Ta2Ti5 (C2/m)

Ta2Ti5 was derived from Ta2Nb5 (C2/m; itself a constructed crystal) by replacing Nb by Ti.

Method
Structure relaxed by r2SCAN in the program VASP. Relaxed separately: PBEsol (VASP), the machine-learned potential SevenNet-0 and mBEEF (VASP).

Computing times, on virtual CPUs of a shared Intel Xeon server
Method | k-points | One run
r2SCAN (VASP) | 9×9×7 | 3.9 min on 4 CPUs
PBEsol (VASP) | 9×9×7 | 3.1 min on 2 CPUs
mBEEF (VASP) | 9×9×7 | 3.6 min on 6 CPUs
SevenNet-0 | n/a | under 1 s on 1 CPU
One run is the wall time to compute the 7-atom cell from scratch, at fixed geometry with those k-points, plus any analysis of its bands, orbitals and charges, which differs between methods.

A machine-learned potential finds that this structure, once disturbed, distorts and gains at least 25 meV per atom. mBEEF is a meta-GGA that was fitted to molecules, solids and adsorption together. The density of states is a broadened average over interpolated bands, and can be 20% or more from the value at the Fermi level itself.

Structure
The crystal is monoclinic (C2/m). Its primitive cell in JSON:
{"lattice_angstrom": [[4.8672, -2.3137, 0.0474], [4.8672, 2.3137, 0.0474], [-0.5192, 0.0, 5.4216]], "species": ["Ti", "Ti", "Ti", "Ti", "Ti", "Ta", "Ta"], "fractional": [[0.0, 0.0, 0.0], [0.143, 0.143, 0.5775], [0.857, 0.857, 0.4225], [0.2929, 0.2929, 0.1289], [0.7071, 0.7071, 0.8711], [0.4334, 0.4334, 0.7021], [0.5666, 0.5666, 0.2979]]}

Properties
Formation energy (eV/atom): r2SCAN gives 0.111, PBEsol gives 0.087, SevenNet-0 gives −0.011, mBEEF gives 0.100
Volume per atom (Å³): r2SCAN gives 17.46, PBEsol gives 16.74, SevenNet-0 gives 17.47, mBEEF gives 17.03
Bulk modulus (GPa): SevenNet-0 gives 126
Density of states at E_F (states/eV per atom): r2SCAN gives 1.78, PBEsol gives 1.95, mBEEF gives 1.64

It has no band gap in r2SCAN, and the states at the Fermi level are mainly Ti d.

Stability
At 0 K, SevenNet-0 finds no imaginary vibration in a supercell of 56 atoms. In r2SCAN it is unstable against its elements.